Relaxed structures: Im-3m Ta(110) on Fm-3m LaSe(100)

12 cells of Ta(110) on 5 of LaSe(100), with [001] along [01-3]; the film is strained by +3.2% and −2.7% in the plane and +0.2% along its normal. The learned potential PET-MAD placed the film on the substrate, for up to three pairs of terminations. DFT then relaxed up to 6 Å on each side of the interface, with the rest of the substrate held and the rest of the film rigid, and the same atoms of each slab alone.

The interface (La20Se20Ta60), relaxed in r2SCAN+rVV10:
100
Lattice="4.3016 8.6033 0 -8.6033 4.3016 0 0 0 34.56" pbc="T T F"
Se -0.001 0.008 6.668
Se -4.303 4.31 6.668
Se -0.001 4.31 6.668
Se -4.303 8.611 6.668
Se -0.001 8.611 6.668
La -2.153 2.159 6.962
La -6.455 6.461 6.962
La -2.153 6.461 6.962
La 2.149 6.461 6.962
La -2.153 10.762 6.962
La -0.001 0.003 9.818
La -4.303 4.304 9.818
La -0.001 4.304 9.818
La -4.303 8.606 9.818
La -0.001 8.606 9.818
Se -2.152 2.154 9.863
Se -6.454 6.455 9.863
Se -2.152 6.455 9.863
Se 2.15 6.455 9.863
Se -2.152 10.757 9.863
La -2.165 2.159 12.846
Se -4.32 4.303 12.844
Se 0 4.301 12.809
La 2.165 6.443 12.846
Se -4.283 8.601 12.843
Se -8.592 4.311 12.933
La -2.162 6.441 12.944
La -6.442 6.463 12.943
Se -0.011 8.593 12.933
La -2.151 10.754 12.944
Se -2.187 2.243 15.767
La 0.001 4.298 15.82
Se 2.189 6.355 15.767
La -4.33 4.331 15.891
La -4.27 8.569 15.889
La 0.123 8.565 16.074
La 4.181 8.636 16.074
Se -2.15 10.752 16.069
Se -6.525 6.449 16.316
Se -2.075 6.451 16.312
Ta -2.181 2.6 18.463
Ta 2.182 5.994 18.463
Ta 0.636 3.028 18.687
Ta -6.382 4.852 18.708
Ta -0.636 5.566 18.686
Ta -2.222 8.043 18.707
Ta -3.546 10.551 18.655
Ta -0.755 10.948 18.655
Ta -3.498 5.198 18.752
Ta -5.106 7.698 18.75
Ta 0.685 8.471 18.907
Ta 3.617 8.727 18.907
Ta -1.435 4.098 20.912
Ta 1.436 4.496 20.912
Ta 0.02 1.629 20.989
Ta -4.294 3.742 20.958
Ta -5.728 6.263 20.965
Ta -2.874 6.632 20.964
Ta -0.019 6.964 20.989
Ta 2.846 7.312 20.996
Ta -4.309 9.153 20.957
Ta -1.455 9.509 20.959
Ta 1.456 9.885 20.996
Ta -2.846 11.989 20.959
Ta -2.15 2.683 23.281
Ta 0.718 3.042 23.281
Ta -6.451 4.834 23.281
Ta -3.583 5.193 23.281
Ta -0.716 5.551 23.281
Ta 2.152 5.91 23.281
Ta -5.017 7.702 23.281
Ta -2.15 8.06 23.281
Ta 0.718 8.419 23.281
Ta 3.586 8.777 23.281
Ta -3.583 10.57 23.281
Ta -0.716 10.928 23.281
Ta 0.002 1.607 25.644
Ta -4.299 3.757 25.644
Ta -1.431 4.116 25.644
Ta 1.436 4.474 25.644
Ta -5.733 6.267 25.644
Ta -2.865 6.625 25.644
Ta 0.003 6.984 25.644
Ta 2.87 7.342 25.644
Ta -4.299 9.134 25.644
Ta -1.431 9.493 25.644
Ta 1.436 9.851 25.644
Ta -2.865 12.002 25.644
Ta -2.148 2.679 27.859
Ta 0.72 3.038 27.859
Ta -6.449 4.83 27.859
Ta -3.582 5.189 27.859
Ta -0.714 5.547 27.859
Ta 2.154 5.905 27.859
Ta -5.015 7.698 27.859
Ta -2.148 8.056 27.859
Ta 0.72 8.415 27.859
Ta 3.588 8.773 27.859
Ta -3.582 10.566 27.859
Ta -0.714 10.924 27.859

The strained slab of Im-3m Ta(110) alone (Ta60), relaxed in r2SCAN+rVV10:
60
Lattice="4.3016 8.6033 0 -8.6033 4.3016 0 0 0 22.4" pbc="T T F"
Ta -2.149 2.681 6.659
Ta 0.721 3.04 6.659
Ta -6.451 4.833 6.659
Ta -3.581 5.19 6.659
Ta -0.716 5.55 6.659
Ta 2.154 5.907 6.659
Ta -5.017 7.7 6.659
Ta -2.147 8.058 6.658
Ta 0.718 8.417 6.659
Ta 3.588 8.774 6.659
Ta -3.583 10.568 6.659
Ta -0.713 10.926 6.659
Ta 0.003 1.606 8.896
Ta -4.299 3.756 8.896
Ta -1.431 4.115 8.896
Ta 1.437 4.473 8.896
Ta -5.733 6.266 8.896
Ta -2.865 6.624 8.896
Ta 0.002 6.983 8.896
Ta 2.871 7.341 8.896
Ta -4.299 9.134 8.896
Ta -1.431 9.492 8.896
Ta 1.436 9.851 8.896
Ta -2.865 12.001 8.896
Ta -2.148 2.681 11.201
Ta 0.72 3.039 11.201
Ta -6.449 4.832 11.201
Ta -3.581 5.19 11.201
Ta -0.714 5.548 11.201
Ta 2.154 5.907 11.201
Ta -5.015 7.699 11.201
Ta -2.148 8.058 11.201
Ta 0.72 8.416 11.201
Ta 3.588 8.775 11.201
Ta -3.581 10.567 11.201
Ta -0.714 10.926 11.201
Ta 0.005 1.604 13.564
Ta -4.297 3.755 13.564
Ta -1.429 4.113 13.564
Ta 1.438 4.472 13.564
Ta -5.731 6.264 13.564
Ta -2.863 6.623 13.564
Ta 0.005 6.981 13.564
Ta 2.872 7.339 13.564
Ta -4.297 9.132 13.564
Ta -1.429 9.49 13.564
Ta 1.438 9.849 13.564
Ta -2.863 11.999 13.564
Ta -2.146 2.677 15.779
Ta 0.722 3.035 15.779
Ta -6.447 4.827 15.779
Ta -3.579 5.186 15.779
Ta -0.712 5.544 15.779
Ta 2.156 5.903 15.779
Ta -5.013 7.695 15.779
Ta -2.146 8.054 15.779
Ta 0.722 8.412 15.779
Ta 3.59 8.771 15.779
Ta -3.579 10.563 15.779
Ta -0.712 10.921 15.779
